Relaxed structures: Pm-3m LaSn3(111) on Fd-3m LiGa(111)

3 cells of LaSn3(111) on 7 of LiGa(111), with [1-21] along [2-31]; the film is strained by −1.9% and −1.9% in the plane and +1.7% along its normal. The learned potential PET-MAD placed the film on the substrate, for up to three pairs of terminations. DFT then relaxed up to 6 Å on each side of the interface, with the rest of the substrate held and the rest of the film rigid, and the same atoms of each slab alone.

The interface (56 Ga, 15 La, 56 Li and 45 Sn atoms), relaxed in r2SCAN+rVV10:
172
Lattice="-2.1705 11.2783 0 -8.682 -7.5188 0 0 0 40.32" pbc="T T F"
Li -6.514 -3.759 6.681
Li -8.685 0.001 6.681
Li -4.344 0.001 6.681
Li -0.003 0.001 6.681
Li -6.514 3.76 6.681
Li -2.173 3.76 6.681
Li -4.344 7.52 6.681
Ga -8.683 -2.509 7.723
Ga -4.342 -2.509 7.723
Ga -6.513 1.25 7.723
Ga -2.172 1.25 7.723
Ga -8.683 5.01 7.723
Ga -4.342 5.01 7.723
Ga -2.172 8.769 7.723
Ga -8.682 -5.015 8.437
Ga -6.511 -1.256 8.437
Ga -2.17 -1.256 8.437
Ga -8.682 2.504 8.437
Ga -4.341 2.504 8.437
Ga -6.511 6.263 8.437
Ga -2.17 6.263 8.437
Li -6.514 -3.761 9.415
Li -8.685 -0.002 9.415
Li -4.344 -0.002 9.415
Li -0.003 -0.002 9.415
Li -6.514 3.758 9.415
Li -2.173 3.758 9.415
Li -4.344 7.517 9.415
Li -8.687 -2.509 10.368
Li -4.346 -2.509 10.368
Li -6.516 1.25 10.368
Li -2.175 1.251 10.368
Li -8.687 5.01 10.368
Li -4.346 5.01 10.368
Li -2.175 8.769 10.368
Ga -8.683 -5.015 11.246
Ga -6.512 -1.256 11.246
Ga -2.171 -1.256 11.246
Ga -8.683 2.504 11.246
Ga -4.342 2.504 11.246
Ga -6.512 6.263 11.246
Ga -2.171 6.263 11.246
Ga -6.511 -3.759 12.133
Ga -8.682 0 12.133
Ga -4.341 0 12.133
Ga 0 0 12.133
Ga -6.511 3.759 12.133
Ga -2.17 3.759 12.133
Ga -4.341 7.519 12.133
Li -8.682 -2.506 13.019
Li -4.341 -2.506 13.019
Li -6.511 1.253 13.019
Li -2.171 1.253 13.019
Li -8.682 5.013 13.019
Li -4.341 5.013 13.019
Li -2.17 8.772 13.019
Li -8.682 -5.013 13.905
Li -6.511 -1.253 13.905
Li -2.17 -1.253 13.905
Li -8.682 2.506 13.905
Li -4.341 2.506 13.905
Li -6.511 6.266 13.905
Li -2.171 6.266 13.905
Ga -6.511 -3.759 14.791
Ga -8.682 0 14.791
Ga -4.341 0 14.791
Ga 0 0 14.791
Ga -6.511 3.759 14.791
Ga -2.17 3.759 14.791
Ga -4.341 7.519 14.791
Ga -8.685 -2.484 15.708
Ga -4.357 -2.479 15.719
Ga -6.513 1.245 15.716
Ga -2.163 1.247 15.659
Ga -8.665 5.013 15.711
Ga -4.333 5.016 15.679
Ga -2.154 8.779 15.706
Li -8.668 -4.995 16.5
Li -4.335 2.523 16.491
Li -6.466 6.288 16.535
Li -2.154 -1.277 16.561
Li -8.656 2.488 16.644
Li -2.202 6.311 16.637
Li -6.543 -1.259 16.667
Li -4.352 0.024 17.405
Li -10.821 3.777 17.422
Li -2.159 3.786 17.414
Li -6.512 3.766 17.531
Li -6.508 -3.763 17.551
Li -8.692 -0.009 17.621
Li -4.359 7.549 17.744
Ga -2.164 1.255 18.296
Ga -4.319 5.009 18.387
Ga -2.141 8.792 18.446
Ga -8.716 -2.486 18.465
Ga -4.395 -2.45 18.526
Ga -6.542 1.247 18.481
Ga -8.673 4.996 18.464
Ga -8.694 -4.993 19.116
Ga -4.33 2.502 19.091
Ga -6.477 6.289 19.128
Ga -2.176 -1.19 19.21
Ga -2.232 6.228 19.34
Ga -6.619 -1.226 19.424
Ga -8.659 2.55 19.362
Li -4.38 0.081 19.923
Li -2.159 3.666 19.942
Li -8.689 -7.445 19.963
Li -6.424 3.761 20.245
Li -6.507 -3.803 20.251
Li -8.996 0.15 20.473
Li -3.702 7.979 20.7
Sn -3.847 1.995 21.847
Sn -5.95 6.65 21.779
Sn -0.544 2.438 21.924
Sn -1.68 -0.648 22.038
Sn -8.075 -1.896 22.331
Sn -6.96 1.181 22.527
La -9.085 3.72 22.721
La -2.643 5.179 22.7
La -4.821 -1.301 22.762
Sn -1.913 8.363 22.869
Sn -6.422 -4.283 23.005
Sn -5.755 3.981 22.978
La -1.932 1.279 25.315
Sn -9.482 -3.112 25.358
Sn -2.986 -1.861 25.426
Sn -5.179 0.702 25.363
Sn -3.044 6.95 25.426
Sn -1.969 10.048 25.433
Sn -7.393 -5.681 25.522
Sn -6.238 -2.423 25.505
La -8.434 0.024 25.458
Sn -7.397 3.144 25.478
Sn -4.017 3.834 25.5
La -6.293 6.284 25.487
Sn -8.801 -6.859 28.201
La -7.715 -3.726 28.201
Sn -4.46 -3.1 28.201
Sn -9.886 -1.22 28.201
Sn -6.63 -0.593 28.201
Sn -3.374 0.033 28.201
Sn -8.801 1.913 28.201
La -5.545 2.539 28.201
Sn -2.289 3.166 28.201
Sn -7.715 5.046 28.201
Sn -4.46 5.672 28.201
La -3.374 8.805 28.201
La -4.814 -1.214 30.878
La -9.155 3.798 30.878
La -2.643 5.051 30.878
Sn -9.108 -4.935 30.998
Sn -5.969 -4.326 30.999
Sn -8.057 -1.91 30.997
Sn -1.546 -0.657 30.997
Sn -6.938 1.33 30.998
Sn -3.799 1.939 30.999
Sn -5.887 4.356 30.997
Sn -4.768 7.596 30.998
Sn -1.628 8.205 30.999
La -8.433 0.039 33.578
La -1.922 1.292 33.578
La -6.263 6.305 33.578
Sn -7.364 -5.506 33.773
Sn -9.409 -3.134 33.774
Sn -6.343 -2.535 33.781
Sn -2.898 -1.881 33.774
Sn -5.193 0.76 33.773
Sn -7.239 3.132 33.774
Sn -4.172 3.731 33.781
Sn -3.023 7.025 33.773
Sn -2.002 9.996 33.781

The strained slab of Pm-3m LaSn3(111) alone (15 La and 45 Sn atoms), relaxed in r2SCAN+rVV10:
60
Lattice="-2.1705 11.2783 0 -8.682 -7.5188 0 0 0 25.6" pbc="T T F"
Sn -9.065 -4.936 7.2
Sn -5.96 -4.34 7.222
Sn -8.033 -1.955 7.194
Sn -1.521 -0.702 7.195
Sn -6.894 1.329 7.197
Sn -3.791 1.925 7.219
Sn -5.862 4.31 7.194
Sn -4.723 7.595 7.198
Sn -1.619 8.191 7.223
La -4.791 -1.238 7.391
La -9.132 3.775 7.39
La -2.621 5.028 7.39
Sn -7.346 -5.569 9.983
Sn -9.46 -3.128 9.972
Sn -6.29 -2.519 9.983
Sn -2.948 -1.875 9.973
Sn -5.176 0.697 9.983
Sn -7.29 3.138 9.973
Sn -4.119 3.747 9.983
Sn -3.005 6.963 9.983
Sn -1.949 10.012 9.982
La -8.417 0.019 10.09
La -1.905 1.273 10.091
La -6.246 6.285 10.091
Sn -8.797 -6.864 12.802
La -7.712 -3.731 12.802
Sn -4.456 -3.104 12.802
Sn -9.882 -1.225 12.802
Sn -6.627 -0.598 12.802
Sn -3.371 0.028 12.802
Sn -8.797 1.908 12.802
La -5.541 2.535 12.802
Sn -2.286 3.161 12.802
Sn -7.712 5.041 12.802
Sn -4.456 5.667 12.802
La -3.371 8.8 12.802
La -4.81 -1.219 15.48
La -9.151 3.793 15.48
La -2.64 5.046 15.48
Sn -9.105 -4.94 15.599
Sn -5.965 -4.331 15.601
Sn -8.053 -1.915 15.599
Sn -1.542 -0.662 15.599
Sn -6.934 1.326 15.599
Sn -3.795 1.935 15.601
Sn -5.883 4.351 15.599
Sn -4.764 7.591 15.599
Sn -1.624 8.2 15.601
La -8.43 0.035 18.18
La -1.918 1.288 18.18
La -6.259 6.3 18.18
Sn -7.36 -5.511 18.374
Sn -9.406 -3.139 18.375
Sn -6.339 -2.54 18.383
Sn -2.894 -1.886 18.375
Sn -5.19 0.755 18.374
Sn -7.235 3.127 18.375
Sn -4.169 3.726 18.383
Sn -3.019 7.021 18.374
Sn -1.998 9.992 18.383
